Relaxed structures from a DFT study of a free-standing (11-20) film of 2 cation layers cut from α (corundum, R-3c) Ga2O3; indexed on a 5.0 × 5.0 × 13.4 Å cell, bare

They can include metastable forms, forms that only their symmetry keeps from distorting, and reference structures, such as a clean host or a free molecule. Many lattices were held, and may come from another functional. Learned potentials proposed many of the starting structures, and made any amorphous part.

A film (8 Ga and 12 O atoms), relaxed in r2SCAN+rVV10:
20
Lattice="5.3259 0 0 0.6492 7.2698 0 0 0 18.4" pbc="T T F"
O 3.151 5.453 7.023
O 0.84 0.736 7.258
O 4.814 2.901 7.259
Ga 4.424 1.094 7.969
Ga 1.229 2.543 7.972
Ga 4.425 4.61 7.997
Ga 1.877 6.297 7.997
O 1.147 4.365 8.572
O 5.156 6.542 8.571
O 2.827 1.818 8.751
O 0.164 1.818 9.649
O 3.811 4.365 9.828
O 2.493 6.542 9.828
Ga 1.762 1.094 10.43
Ga 3.892 2.542 10.428
Ga 1.763 4.61 10.403
Ga 4.541 6.297 10.403
O 3.503 0.736 11.141
O 2.151 2.901 11.141
O 0.489 5.454 11.377

A film (8 Ga and 12 O atoms), relaxed in r2SCAN+rVV10:
20
Lattice="5.3259 0 0 0.6492 7.2698 0 0 0 18.5" pbc="T T F"
O 3.571 4.972 6.983
O 1.814 0.377 7.18
O 4.91 2.454 7.265
Ga 3.402 1.321 7.547
Ga 4.764 4.165 8
Ga 2.468 5.926 7.999
O 4.552 0.094 8.294
Ga 0.728 1.428 8.352
O 1.042 4.898 8.613
O 2.406 2.332 8.758
O 3.097 6.384 9.741
O 4.457 3.817 9.888
Ga 4.125 0.019 10.148
O 0.302 1.352 10.207
Ga 3.031 2.789 10.502
Ga 0.734 4.55 10.5
Ga 1.45 0.123 10.954
O 0.591 6.262 11.236
O 3.038 1.068 11.321
O 1.928 3.744 11.517
